Relaxed structures from a DFT study of interstitial H at the metastable form of the coincidence interface of C54 TiSi2(001) with N-terminated wurtzite AlN(000-1)

They can include metastable forms and reference structures, such as a clean host or a free molecule. Learned potentials proposed many of the starting structures, and made any amorphous part.

A periodic cell (Al36HN36Si54Ti27), relaxed in r2SCAN with the first 30 atoms held:
154
Lattice="9.5153 0 0 4.7153 8.2648 0 0.8578 1.5843 25.1035" pbc="T T T"
N 3.264 2.288 20.747
N 4.846 5.055 20.742
N 11.171 5.067 20.727
N 8.016 5.071 20.821
N 9.573 7.799 20.839
N 6.41 7.801 20.876
N 6.425 2.31 20.958
N 9.617 2.317 20.951
N 12.746 7.788 20.97
Al 4.761 3.267 21.393
Al 11.278 3.281 21.377
Al 6.401 5.943 21.395
Al 12.765 5.861 21.38
Al 9.617 5.959 21.353
Al 7.999 8.756 21.404
Al 8.016 3.275 21.486
Al 11.121 8.715 21.503
Al 14.354 8.726 21.539
Si 3.304 4.128 23.579
Ti 5.778 2.685 23.942
Si 5.774 5.519 23.864
Si 10.285 5.495 23.869
Si 7.996 9.505 23.86
Ti 10.445 2.698 23.997
Si 8.1 3.957 23.974
Ti 8.064 6.863 24.004
Ti 12.829 6.898 23.989
Si 5.597 8.288 24.005
Si 10.604 8.311 23.977
Si 12.884 9.576 24.112
Si 3.624 1.806 0.909
Ti 10.825 3.195 0.856
Si 1.379 0.467 0.965
Si 6.08 0.456 1.01
Si 8.426 1.804 1.016
Ti 6.057 3.204 0.966
Si 3.717 4.593 0.96
Si 8.478 4.595 0.975
Si 5.995 5.94 0.998
Si 10.773 5.934 1.007
Ti 8.406 7.327 0.955
Ti 13.181 7.327 1.106
Si 3.746 0.484 3.084
Si 1.281 1.825 3.083
Si 6.045 1.814 3.123
Ti 3.702 3.187 3.096
Ti 8.448 3.213 3.13
Si 6.102 4.593 3.123
Si 10.867 4.554 3.083
Si 8.396 5.948 3.112
Ti 6.045 7.343 3.119
Ti 10.817 7.324 3.131
Si 8.491 0.485 3.16
Si 3.653 5.897 3.155
Ti 2.523 1.139 5.237
Si 4.918 2.538 5.241
Si 9.683 2.522 5.246
Si 2.485 3.868 5.227
Ti 9.641 5.264 5.219
Si 12.043 6.663 5.246
Si 9.576 8.007 5.229
Ti 7.273 1.147 5.261
Si 7.24 3.894 5.252
Ti 4.885 5.274 5.271
Si 7.283 6.681 5.252
Si 4.835 8.022 5.258
Ti 12.051 5.271 7.348
Ti 4.939 1.112 7.357
Ti 9.727 1.139 7.408
Si 2.585 2.535 7.362
Si 7.291 2.546 7.375
Si 4.897 3.877 7.39
Si 9.645 3.911 7.364
Ti 7.239 5.3 7.389
Si 4.904 6.729 7.393
Si 9.66 6.66 7.35
Si 7.223 8 7.406
Si 12.023 7.995 7.398
Si 3.772 1.874 9.422
Si 8.456 1.871 9.398
Si 10.849 5.969 9.426
Ti 10.841 3.202 9.491
Si 8.521 4.635 9.456
Si 3.8 4.659 9.487
Si 5.986 6.094 9.533
Si 10.816 8.582 9.47
Ti 6.142 3.224 9.581
Ti 8.404 7.298 9.605
Ti 13.156 7.399 9.688
Si 6.093 8.611 9.783
H 8.917 7.657 11.338
Ti 4.137 3.208 11.483
Si 3.156 0.815 11.601
Si 9.356 0.805 11.633
Si 6.939 0.999 11.554
Ti 8.342 3.218 11.565
Si 6.959 5.369 11.569
Ti 9.637 5.644 11.552
Si 12.385 5.612 11.714
Si 11.176 3.532 11.951
N 6.41 5.9 13.334
N 11.164 8.766 13.324
N 7.937 8.697 13.422
N 14.33 8.694 13.426
N 4.783 3.207 13.497
N 12.746 5.979 13.515
N 8.03 3.184 13.623
N 9.587 6.008 13.588
N 11.137 3.208 13.723
Al 6.382 7.727 13.946
Al 6.4 2.334 14
Al 4.822 5.027 13.991
Al 8.024 5.025 14.018
Al 9.578 7.829 13.964
Al 12.724 7.808 13.988
Al 9.562 2.248 14.118
Al 3.242 2.274 14.069
Al 11.139 5.096 14.117
N 6.413 2.283 15.918
N 4.83 5.057 15.908
N 7.985 5.051 15.937
N 6.382 7.784 15.867
N 9.58 7.846 15.887
N 12.729 7.824 15.894
N 3.248 2.27 15.959
N 9.585 2.253 15.995
N 11.172 5.062 15.996
Al 4.842 3.206 16.462
Al 7.995 3.204 16.485
Al 11.168 3.2 16.484
Al 6.412 5.967 16.477
Al 9.565 5.998 16.451
Al 12.763 5.993 16.473
Al 7.972 8.703 16.471
Al 11.154 8.741 16.505
Al 14.32 8.7 16.519
N 4.857 3.211 18.362
N 8.009 3.209 18.415
N 11.172 3.208 18.377
N 6.419 5.984 18.367
N 9.573 5.993 18.35
N 12.769 6 18.365
N 7.976 8.704 18.366
N 11.169 8.733 18.423
N 14.324 8.716 18.432
Al 3.258 2.288 18.879
Al 4.837 5.055 18.881
Al 8.005 5.061 18.918
Al 11.169 5.063 18.853
Al 9.569 7.807 18.939
Al 6.427 2.305 18.993
Al 9.604 2.298 18.989
Al 6.403 7.799 18.973
Al 12.747 7.801 19.015

A periodic cell (Al36HN36Si54Ti27), relaxed in r2SCAN with the first 30 atoms held:
154
Lattice="9.5153 0 0 4.7153 8.2648 0 0.8578 1.5843 25.1035" pbc="T T T"
N 3.264 2.288 20.747
N 4.846 5.055 20.742
N 11.171 5.067 20.727
N 8.016 5.071 20.821
N 9.573 7.799 20.839
N 6.41 7.801 20.876
N 6.425 2.31 20.958
N 9.617 2.317 20.951
N 12.746 7.788 20.97
Al 4.761 3.267 21.393
Al 11.278 3.281 21.377
Al 6.401 5.943 21.395
Al 12.765 5.861 21.38
Al 9.617 5.959 21.353
Al 7.999 8.756 21.404
Al 8.016 3.275 21.486
Al 11.121 8.715 21.503
Al 14.354 8.726 21.539
Si 3.304 4.128 23.579
Ti 5.778 2.685 23.942
Si 5.774 5.519 23.864
Si 10.285 5.495 23.869
Si 7.996 9.505 23.86
Ti 10.445 2.698 23.997
Si 8.1 3.957 23.974
Ti 8.064 6.863 24.004
Ti 12.829 6.898 23.989
Si 5.597 8.288 24.005
Si 10.604 8.311 23.977
Si 12.884 9.576 24.112
Si 3.604 1.783 0.903
Ti 10.805 3.173 0.855
Si 1.358 0.444 0.966
Si 6.062 0.432 1.01
Si 8.407 1.78 1.013
Ti 6.036 3.18 0.965
Si 3.696 4.571 0.959
Si 8.458 4.572 0.975
Si 5.974 5.917 0.993
Si 10.755 5.913 1.003
Ti 8.387 7.304 0.954
Ti 13.162 7.304 1.103
Si 3.701 0.456 3.087
Si 1.24 1.799 3.079
Si 6.004 1.786 3.119
Ti 3.66 3.158 3.09
Ti 8.404 3.187 3.125
Si 10.821 4.529 3.081
Si 6.059 4.566 3.118
Si 3.608 5.871 3.148
Si 8.353 5.92 3.108
Ti 6.002 7.316 3.115
Ti 10.77 7.297 3.129
Si 8.446 0.457 3.157
Ti 2.464 1.101 5.236
Si 4.863 2.488 5.238
Si 9.626 2.482 5.238
Si 2.427 3.826 5.211
Si 7.178 3.851 5.245
Ti 9.585 5.224 5.218
Si 7.224 6.639 5.247
Si 11.987 6.628 5.24
Si 4.777 7.977 5.248
Si 9.519 7.972 5.23
Ti 7.218 1.104 5.259
Ti 4.826 5.228 5.258
Ti 11.984 5.222 7.321
Si 9.588 6.619 7.347
Ti 4.853 1.065 7.375
Ti 9.625 1.094 7.386
Si 2.487 2.501 7.37
Si 7.217 2.496 7.363
Si 4.823 3.822 7.366
Si 9.571 3.856 7.366
Ti 7.166 5.259 7.386
Si 4.819 6.676 7.381
Si 7.136 7.959 7.389
Si 11.933 7.956 7.414
Si 8.37 1.826 9.389
Si 3.722 4.596 9.443
Si 10.797 5.879 9.383
Si 3.615 1.828 9.454
Ti 10.734 3.12 9.539
Ti 6.082 3.201 9.538
Si 8.466 4.599 9.455
Si 5.909 6.045 9.526
Si 10.686 8.461 9.531
Ti 8.307 7.243 9.572
Ti 13.064 7.332 9.708
Si 5.973 8.577 9.659
Ti 4.227 3.215 11.459
Ti 8.282 3.215 11.549
Ti 9.643 5.676 11.531
Si 9.357 0.802 11.576
Si 6.918 0.981 11.571
Si 6.988 5.448 11.567
Si 8.343 8.75 11.6
Si 12.451 5.646 11.746
H 4.851 1.455 11.806
Si 11.247 3.588 11.937
N 6.443 5.934 13.341
N 7.996 8.729 13.399
N 14.373 8.727 13.387
N 11.224 8.77 13.369
N 4.825 3.231 13.532
N 12.779 5.999 13.543
N 8.06 3.199 13.612
N 9.622 6.018 13.587
N 11.171 3.228 13.706
Al 6.423 7.763 13.924
Al 6.436 2.345 14.018
Al 4.859 5.046 13.999
Al 8.052 5.041 14.014
Al 9.639 7.832 13.997
Al 12.778 7.829 13.999
Al 3.279 2.305 14.072
Al 9.597 2.269 14.107
Al 11.171 5.11 14.127
N 6.444 2.295 15.93
N 4.859 5.074 15.917
N 8.01 5.063 15.934
N 6.414 7.806 15.852
N 12.766 7.839 15.903
N 9.608 7.854 15.903
N 3.271 2.282 15.96
N 9.612 2.267 15.986
N 11.197 5.074 16.003
Al 4.868 3.221 16.461
Al 8.022 3.216 16.489
Al 11.192 3.212 16.487
Al 6.438 5.986 16.472
Al 9.588 6.004 16.46
Al 12.791 6.005 16.477
Al 7.997 8.717 16.476
Al 14.351 8.716 16.521
Al 11.186 8.753 16.513
N 4.871 3.218 18.363
N 8.025 3.216 18.416
N 11.186 3.214 18.378
N 6.435 5.994 18.365
N 9.586 5.998 18.355
N 12.783 6.008 18.369
N 7.991 8.711 18.368
N 11.185 8.739 18.428
N 14.342 8.725 18.432
Al 3.272 2.296 18.881
Al 4.851 5.062 18.881
Al 8.016 5.067 18.92
Al 11.182 5.069 18.854
Al 9.583 7.813 18.94
Al 6.44 2.312 18.994
Al 9.617 2.305 18.993
Al 6.417 7.806 18.976
Al 12.762 7.808 19.017

A periodic cell (Al36HN36Si54Ti27), relaxed in r2SCAN with the first 30 atoms held:
154
Lattice="9.5153 0 0 4.7153 8.2648 0 0.8578 1.5843 25.1035" pbc="T T T"
N 3.264 2.288 20.747
N 4.846 5.055 20.742
N 11.171 5.067 20.727
N 8.016 5.071 20.821
N 9.573 7.799 20.839
N 6.41 7.801 20.876
N 6.425 2.31 20.958
N 9.617 2.317 20.951
N 12.746 7.788 20.97
Al 4.761 3.267 21.393
Al 11.278 3.281 21.377
Al 6.401 5.943 21.395
Al 12.765 5.861 21.38
Al 9.617 5.959 21.353
Al 7.999 8.756 21.404
Al 8.016 3.275 21.486
Al 11.121 8.715 21.503
Al 14.354 8.726 21.539
Si 3.304 4.128 23.579
Ti 5.778 2.685 23.942
Si 5.774 5.519 23.864
Si 10.285 5.495 23.869
Si 7.996 9.505 23.86
Ti 10.445 2.698 23.997
Si 8.1 3.957 23.974
Ti 8.064 6.863 24.004
Ti 12.829 6.898 23.989
Si 5.597 8.288 24.005
Si 10.604 8.311 23.977
Si 12.884 9.576 24.112
Si 3.615 1.796 0.909
Ti 10.816 3.186 0.855
Si 6.072 0.447 1.012
Si 1.37 0.457 0.967
Si 8.418 1.794 1.016
Ti 6.049 3.194 0.968
Si 3.709 4.583 0.961
Si 8.47 4.585 0.976
Si 5.986 5.93 0.998
Si 10.765 5.925 1.006
Ti 8.398 7.317 0.956
Ti 13.172 7.317 1.106
Si 3.729 0.473 3.086
Si 1.265 1.816 3.081
Si 6.026 1.802 3.127
Ti 3.685 3.175 3.099
Ti 8.429 3.201 3.13
Si 10.846 4.544 3.08
Si 6.082 4.583 3.125
Si 8.378 5.936 3.112
Ti 6.027 7.332 3.121
Ti 10.795 7.313 3.131
Si 8.47 0.473 3.161
Si 3.631 5.886 3.158
Ti 2.498 1.123 5.234
Si 4.894 2.513 5.248
Si 9.66 2.504 5.243
Si 2.46 3.852 5.221
Ti 9.62 5.249 5.221
Si 9.554 7.991 5.238
Ti 7.25 1.13 5.265
Si 7.214 3.88 5.252
Ti 4.859 5.257 5.273
Si 7.26 6.665 5.253
Si 12.02 6.662 5.25
Si 4.807 8.006 5.257
Ti 12.023 5.252 7.336
Ti 4.908 1.087 7.382
Ti 9.687 1.124 7.403
Si 2.548 2.52 7.361
Si 7.251 2.527 7.375
Si 4.87 3.857 7.39
Si 9.618 3.886 7.364
Ti 7.213 5.283 7.387
Si 9.642 6.642 7.354
Si 4.859 6.715 7.396
Si 7.19 7.987 7.399
Si 11.966 7.984 7.427
Si 3.723 1.872 9.427
Si 8.409 1.871 9.387
Si 10.862 5.912 9.424
Ti 10.794 3.142 9.51
Si 3.756 4.618 9.466
Si 8.509 4.619 9.453
Si 5.955 6.072 9.521
Ti 6.12 3.224 9.58
Ti 8.34 7.261 9.585
Si 10.707 8.495 9.563
Ti 13.146 7.372 9.741
Si 6.082 8.611 9.712
H 4.061 6.825 11.404
Ti 4.14 3.212 11.497
Ti 9.664 5.669 11.542
Si 9.402 0.861 11.599
Si 6.929 1.033 11.55
Ti 8.321 3.233 11.562
Si 7.017 5.456 11.562
Si 8.036 8.938 11.573
Si 12.452 5.591 11.716
Si 11.167 3.528 11.955
N 6.428 5.921 13.334
N 11.192 8.774 13.328
N 7.974 8.705 13.423
N 14.352 8.71 13.395
N 4.797 3.209 13.491
N 12.754 5.979 13.521
N 8.042 3.199 13.62
N 9.611 6.016 13.584
N 11.147 3.206 13.725
Al 6.404 7.745 13.936
Al 6.417 2.341 14
Al 4.842 5.035 13.986
Al 8.04 5.04 14.014
Al 9.608 7.832 13.97
Al 12.748 7.816 13.985
Al 3.254 2.275 14.065
Al 9.57 2.256 14.116
Al 11.153 5.097 14.123
N 6.425 2.288 15.916
N 4.844 5.061 15.903
N 7.998 5.059 15.934
N 6.395 7.794 15.861
N 9.596 7.849 15.89
N 12.746 7.829 15.89
N 3.26 2.275 15.956
N 9.594 2.256 15.992
N 11.184 5.065 15.999
Al 4.853 3.211 16.461
Al 8.005 3.211 16.484
Al 11.178 3.202 16.483
Al 6.424 5.975 16.472
Al 9.578 6.002 16.454
Al 12.777 5.996 16.471
Al 7.985 8.708 16.469
Al 11.169 8.746 16.505
Al 14.333 8.706 16.52
N 4.863 3.214 18.361
N 8.015 3.213 18.413
N 11.178 3.209 18.375
N 6.426 5.988 18.363
N 9.58 5.995 18.351
N 12.776 6.003 18.364
N 7.983 8.707 18.365
N 11.177 8.736 18.423
N 14.331 8.719 18.432
Al 3.264 2.291 18.879
Al 4.844 5.058 18.881
Al 8.01 5.064 18.918
Al 11.175 5.065 18.852
Al 9.576 7.809 18.939
Al 6.433 2.308 18.993
Al 9.609 2.301 18.99
Al 6.409 7.802 18.973
Al 12.754 7.803 19.016

A periodic cell (Al36HN36Si54Ti27), relaxed in r2SCAN with the first 30 atoms held:
154
Lattice="9.5153 0 0 4.7153 8.2648 0 0.8578 1.5843 25.1035" pbc="T T T"
N 3.264 2.288 20.747
N 4.846 5.055 20.742
N 11.171 5.067 20.727
N 8.016 5.071 20.821
N 9.573 7.799 20.839
N 6.41 7.801 20.876
N 6.425 2.31 20.958
N 9.617 2.317 20.951
N 12.746 7.788 20.97
Al 4.761 3.267 21.393
Al 11.278 3.281 21.377
Al 6.401 5.943 21.395
Al 12.765 5.861 21.38
Al 9.617 5.959 21.353
Al 7.999 8.756 21.404
Al 8.016 3.275 21.486
Al 11.121 8.715 21.503
Al 14.354 8.726 21.539
Si 3.304 4.128 23.579
Ti 5.778 2.685 23.942
Si 5.774 5.519 23.864
Si 10.285 5.495 23.869
Si 7.996 9.505 23.86
Ti 10.445 2.698 23.997
Si 8.1 3.957 23.974
Ti 8.064 6.863 24.004
Ti 12.829 6.898 23.989
Si 5.597 8.288 24.005
Si 10.604 8.311 23.977
Si 12.884 9.576 24.112
Si 3.61 1.794 0.905
Ti 10.811 3.183 0.854
Si 6.067 0.443 1.011
Si 1.365 0.454 0.966
Si 8.413 1.79 1.014
Ti 6.043 3.19 0.966
Si 3.703 4.582 0.962
Si 8.465 4.582 0.975
Si 5.98 5.926 0.995
Si 10.76 5.922 1.005
Ti 8.393 7.314 0.954
Ti 13.168 7.314 1.105
Si 3.711 0.469 3.084
Si 1.249 1.812 3.078
Si 6.01 1.8 3.122
Ti 3.669 3.172 3.095
Ti 8.413 3.199 3.127
Si 10.833 4.541 3.08
Si 6.067 4.579 3.123
Si 8.362 5.933 3.109
Ti 6.012 7.329 3.116
Ti 10.783 7.309 3.132
Si 8.455 0.469 3.158
Si 3.617 5.884 3.155
Ti 2.478 1.119 5.232
Si 4.875 2.511 5.245
Si 9.642 2.502 5.239
Si 2.44 3.846 5.219
Si 7.193 3.87 5.25
Ti 9.599 5.242 5.216
Si 7.239 6.656 5.25
Si 4.79 7.999 5.248
Si 9.532 7.99 5.227
Ti 7.229 1.124 5.257
Ti 4.84 5.248 5.269
Si 11.998 6.648 5.252
Ti 12.009 5.242 7.339
Si 9.598 6.637 7.34
Ti 4.877 1.084 7.376
Ti 9.655 1.117 7.391
Si 2.515 2.519 7.364
Si 7.233 2.517 7.366
Si 4.839 3.843 7.385
Si 9.59 3.88 7.363
Ti 7.183 5.275 7.391
Si 4.836 6.706 7.386
Si 7.157 7.981 7.389
Si 11.95 7.987 7.416
Si 3.684 1.875 9.425
Si 8.395 1.852 9.384
Si 10.794 5.921 9.38
Ti 10.777 3.133 9.514
Si 3.776 4.645 9.492
Si 8.485 4.611 9.455
Si 5.916 6.077 9.535
Si 10.678 8.486 9.548
Ti 6.099 3.217 9.56
Ti 8.304 7.255 9.567
Ti 13.072 7.369 9.693
Si 6.021 8.596 9.703
Ti 4.214 3.187 11.482
Ti 8.273 3.216 11.545
Ti 9.648 5.692 11.534
Si 9.342 0.8 11.586
Si 6.904 0.972 11.573
Si 6.992 5.456 11.557
Si 8.208 8.874 11.577
Si 12.412 5.63 11.724
Si 11.262 3.541 11.936
H 9.613 4.139 12.235
N 6.444 5.923 13.334
N 7.997 8.71 13.415
N 14.362 8.719 13.389
N 11.198 8.763 13.354
N 4.821 3.214 13.504
N 12.782 5.984 13.516
N 8.035 3.18 13.64
N 9.626 6.029 13.608
N 11.168 3.215 13.703
Al 6.419 7.751 13.925
Al 6.423 2.332 14.018
Al 4.862 5.035 13.993
Al 8.058 5.03 14.014
Al 9.621 7.832 13.999
Al 12.764 7.817 13.988
Al 3.274 2.284 14.06
Al 9.584 2.262 14.113
Al 11.172 5.104 14.127
N 6.431 2.285 15.933
N 4.854 5.064 15.908
N 8.006 5.058 15.936
N 6.406 7.798 15.853
N 12.757 7.83 15.894
N 9.603 7.853 15.909
N 3.268 2.277 15.954
N 9.609 2.26 15.99
N 11.197 5.066 16.002
Al 4.861 3.212 16.464
Al 8.014 3.21 16.482
Al 11.19 3.204 16.485
Al 6.434 5.978 16.471
Al 9.585 6.001 16.454
Al 12.788 5.998 16.476
Al 7.991 8.712 16.474
Al 11.179 8.745 16.515
Al 14.344 8.708 16.518
N 4.867 3.215 18.364
N 8.021 3.212 18.413
N 11.184 3.21 18.377
N 6.431 5.99 18.363
N 9.585 5.995 18.353
N 12.781 6.004 18.367
N 7.986 8.709 18.368
N 11.183 8.735 18.43
N 14.337 8.72 18.431
Al 3.268 2.292 18.881
Al 4.849 5.059 18.882
Al 8.014 5.063 18.917
Al 11.18 5.066 18.853
Al 9.58 7.809 18.939
Al 6.438 2.308 18.992
Al 9.614 2.302 18.99
Al 6.413 7.803 18.974
Al 12.76 7.804 19.018

A periodic cell (Al36HN36Si54Ti27), relaxed in r2SCAN with the first 30 atoms held:
154
Lattice="9.5153 0 0 4.7153 8.2648 0 0.8578 1.5843 25.1035" pbc="T T T"
N 3.264 2.288 20.747
N 4.846 5.055 20.742
N 11.171 5.067 20.727
N 8.016 5.071 20.821
N 9.573 7.799 20.839
N 6.41 7.801 20.876
N 6.425 2.31 20.958
N 9.617 2.317 20.951
N 12.746 7.788 20.97
Al 4.761 3.267 21.393
Al 11.278 3.281 21.377
Al 6.401 5.943 21.395
Al 12.765 5.861 21.38
Al 9.617 5.959 21.353
Al 7.999 8.756 21.404
Al 8.016 3.275 21.486
Al 11.121 8.715 21.503
Al 14.354 8.726 21.539
Si 3.304 4.128 23.579
Ti 5.778 2.685 23.942
Si 5.774 5.519 23.864
Si 10.285 5.495 23.869
Si 7.996 9.505 23.86
Ti 10.445 2.698 23.997
Si 8.1 3.957 23.974
Ti 8.064 6.863 24.004
Ti 12.829 6.898 23.989
Si 5.597 8.288 24.005
Si 10.604 8.311 23.977
Si 12.884 9.576 24.112
Ti 10.806 3.181 0.85
Si 3.607 1.792 0.902
Ti 8.388 7.31 0.95
Si 6.063 0.438 1.01
Si 1.36 0.45 0.962
Si 8.411 1.784 1.01
Ti 6.04 3.185 0.966
Si 3.698 4.577 0.963
Si 8.46 4.579 0.971
Si 5.975 5.921 0.992
Si 10.756 5.919 1.003
Ti 13.164 7.309 1.103
Si 3.708 0.462 3.078
Si 1.237 1.811 3.063
Si 6.003 1.793 3.123
Ti 3.661 3.165 3.096
Ti 8.4 3.196 3.115
Si 10.823 4.537 3.075
Si 6.058 4.574 3.123
Si 8.357 5.927 3.099
Ti 6.004 7.324 3.109
Ti 10.773 7.305 3.131
Si 8.443 0.465 3.155
Si 3.607 5.88 3.154
Ti 2.465 1.118 5.205
Si 9.633 2.506 5.214
Si 2.425 3.839 5.216
Si 7.183 3.856 5.247
Ti 9.588 5.241 5.21
Si 7.228 6.643 5.231
Si 11.986 6.64 5.249
Si 4.785 7.986 5.233
Si 9.521 7.988 5.235
Ti 7.223 1.119 5.261
Si 4.867 2.495 5.252
Ti 4.826 5.233 5.266
Ti 9.607 1.12 7.333
Si 9.571 3.869 7.348
Ti 11.994 5.235 7.332
Si 9.592 6.623 7.334
Si 7.142 7.985 7.341
Ti 4.841 1.076 7.412
Si 2.504 2.502 7.36
Si 7.201 2.516 7.379
Si 4.817 3.829 7.391
Ti 7.166 5.271 7.377
Si 4.814 6.691 7.385
Si 11.938 7.978 7.422
Si 8.398 1.85 9.379
Si 8.466 4.617 9.448
Si 10.8 5.91 9.388
Si 3.555 1.792 9.504
Ti 10.752 3.149 9.51
Si 3.755 4.629 9.483
Si 5.925 6.064 9.528
Ti 8.31 7.261 9.523
Si 6.002 8.624 9.469
Ti 6.071 3.197 9.582
Si 10.701 8.487 9.554
Ti 13.097 7.384 9.704
Ti 4.145 3.207 11.496
Ti 8.325 3.223 11.543
Ti 9.64 5.718 11.534
Si 9.392 0.8 11.604
Si 6.947 0.99 11.558
Si 7.005 5.469 11.566
Si 12.428 5.647 11.72
Si 8.042 8.81 11.673
H 6.499 8.912 11.662
Si 11.178 3.602 11.932
N 6.449 5.939 13.34
N 11.215 8.772 13.348
N 14.356 8.715 13.431
N 4.814 3.219 13.49
N 12.78 5.989 13.52
N 8.059 8.704 13.524
N 8.057 3.205 13.611
N 9.63 6.02 13.592
N 11.174 3.213 13.7
Al 6.434 2.342 14.001
Al 4.862 5.045 13.988
Al 8.059 5.045 14.017
Al 6.43 7.767 13.953
Al 9.656 7.829 14.025
Al 12.769 7.822 14
Al 3.282 2.284 14.092
Al 9.589 2.263 14.109
Al 11.175 5.099 14.123
N 6.44 2.291 15.921
N 4.86 5.065 15.906
N 8.013 5.062 15.937
N 6.412 7.799 15.876
N 9.627 7.843 15.932
N 12.762 7.83 15.905
N 3.275 2.285 15.975
N 9.611 2.266 15.99
N 11.201 5.065 16.001
Al 4.871 3.218 16.469
Al 8.02 3.214 16.486
Al 11.191 3.208 16.492
Al 6.439 5.98 16.477
Al 9.595 5.998 16.467
Al 12.791 5.999 16.477
Al 8.005 8.71 16.475
Al 11.191 8.75 16.522
Al 14.348 8.712 16.521
N 4.874 3.216 18.367
N 8.024 3.214 18.415
N 11.186 3.211 18.382
N 6.435 5.989 18.368
N 9.589 5.992 18.361
N 12.785 6.004 18.369
N 7.993 8.709 18.37
N 11.189 8.74 18.436
N 14.341 8.723 18.434
Al 3.272 2.292 18.88
Al 4.852 5.06 18.883
Al 8.017 5.064 18.92
Al 11.184 5.066 18.857
Al 9.585 7.81 18.939
Al 6.442 2.31 18.997
Al 9.617 2.303 18.992
Al 6.418 7.805 18.973
Al 12.764 7.805 19.018

A periodic cell (Al36HN36Si54Ti27), relaxed in r2SCAN with the first 30 atoms held:
154
Lattice="9.5153 0 0 4.7153 8.2648 0 0.8578 1.5843 25.1035" pbc="T T T"
N 3.264 2.288 20.747
N 4.846 5.055 20.742
N 11.171 5.067 20.727
N 8.016 5.071 20.821
N 9.573 7.799 20.839
N 6.41 7.801 20.876
N 6.425 2.31 20.958
N 9.617 2.317 20.951
N 12.746 7.788 20.97
Al 4.761 3.267 21.393
Al 11.278 3.281 21.377
Al 6.401 5.943 21.395
Al 12.765 5.861 21.38
Al 9.617 5.959 21.353
Al 7.999 8.756 21.404
Al 8.016 3.275 21.486
Al 11.121 8.715 21.503
Al 14.354 8.726 21.539
Si 3.304 4.128 23.579
Ti 5.778 2.685 23.942
Si 5.774 5.519 23.864
Si 10.285 5.495 23.869
Si 7.996 9.505 23.86
Ti 10.445 2.698 23.997
Si 8.1 3.957 23.974
Ti 8.064 6.863 24.004
Ti 12.829 6.898 23.989
Si 5.597 8.288 24.005
Si 10.604 8.311 23.977
Si 12.884 9.576 24.112
Si 3.612 1.794 0.906
Ti 10.813 3.183 0.855
Si 6.068 0.442 1.011
Si 1.366 0.454 0.966
Si 8.415 1.789 1.014
Ti 6.045 3.19 0.966
Si 3.705 4.581 0.962
Si 8.467 4.581 0.974
Si 5.983 5.926 0.996
Si 10.762 5.92 1.006
Ti 8.394 7.313 0.955
Ti 13.17 7.313 1.106
Si 3.72 0.467 3.085
Si 1.257 1.811 3.079
Si 6.02 1.798 3.123
Ti 3.677 3.17 3.098
Ti 8.421 3.197 3.126
Si 10.841 4.54 3.082
Si 6.075 4.577 3.123
Si 8.372 5.931 3.11
Ti 6.02 7.328 3.116
Ti 10.791 7.309 3.131
Si 8.464 0.468 3.16
Si 3.624 5.882 3.157
Ti 2.488 1.118 5.233
Si 4.887 2.507 5.248
Si 9.651 2.5 5.241
Si 2.45 3.844 5.222
Si 7.202 3.867 5.249
Ti 9.609 5.24 5.22
Si 7.248 6.657 5.248
Si 9.543 7.988 5.231
Ti 7.24 1.122 5.26
Ti 4.851 5.247 5.269
Si 12.009 6.649 5.254
Si 4.8 7.997 5.254
Ti 12.02 5.243 7.338
Si 9.613 6.633 7.346
Ti 4.893 1.077 7.386
Ti 9.672 1.116 7.399
Si 2.528 2.515 7.366
Si 7.254 2.513 7.363
Si 4.843 3.844 7.381
Si 9.605 3.883 7.367
Ti 7.194 5.277 7.388
Si 4.859 6.699 7.393
Si 7.174 7.98 7.39
Si 11.964 7.987 7.424
Si 8.402 1.843 9.39
Si 3.702 1.878 9.424
Si 10.821 5.912 9.393
Ti 10.775 3.151 9.524
Si 3.774 4.644 9.488
Si 8.483 4.623 9.454
Ti 6.108 3.215 9.553
Si 5.938 6.064 9.562
Ti 8.329 7.281 9.579
Si 10.692 8.474 9.577
Ti 13.1 7.369 9.695
Si 6.031 8.587 9.708
H 6.257 3.498 11.382
Ti 4.157 3.196 11.48
Ti 8.23 3.21 11.532
Ti 9.648 5.679 11.53
Si 9.373 0.842 11.605
Si 6.983 0.869 11.566
Si 7.091 5.664 11.575
Si 8.108 8.921 11.585
Si 12.417 5.618 11.718
Si 11.173 3.568 11.944
N 6.442 5.949 13.327
N 11.201 8.754 13.347
N 7.987 8.709 13.43
N 14.361 8.724 13.409
N 4.802 3.213 13.503
N 12.777 5.986 13.516
N 8.023 3.201 13.606
N 9.617 6.011 13.589
N 11.151 3.22 13.712
Al 6.41 7.767 13.95
Al 6.413 2.33 14.007
Al 4.854 5.039 13.981
Al 8.045 5.038 14.012
Al 9.613 7.823 13.985
Al 12.768 7.814 13.994
Al 3.258 2.284 14.063
Al 9.566 2.273 14.103
Al 11.166 5.104 14.119
N 6.428 2.285 15.921
N 4.854 5.066 15.9
N 8.001 5.059 15.932
N 6.401 7.8 15.867
N 9.6 7.849 15.899
N 12.754 7.83 15.897
N 3.26 2.279 15.956
N 9.595 2.266 15.984
N 11.192 5.069 15.997
Al 4.856 3.214 16.458
Al 8.006 3.212 16.486
Al 11.18 3.207 16.482
Al 6.429 5.979 16.475
Al 9.582 6.001 16.454
Al 12.785 5.998 16.473
Al 7.99 8.713 16.474
Al 11.174 8.744 16.51
Al 14.337 8.715 16.52
N 4.865 3.216 18.36
N 8.017 3.214 18.414
N 11.18 3.211 18.375
N 6.429 5.99 18.365
N 9.582 5.995 18.352
N 12.78 6.004 18.365
N 7.986 8.709 18.367
N 11.18 8.736 18.426
N 14.334 8.723 18.432
Al 3.266 2.293 18.879
Al 4.846 5.059 18.882
Al 8.012 5.064 18.919
Al 11.178 5.066 18.853
Al 9.578 7.81 18.939
Al 6.434 2.308 18.993
Al 9.611 2.303 18.991
Al 6.411 7.805 18.974
Al 12.757 7.805 19.016
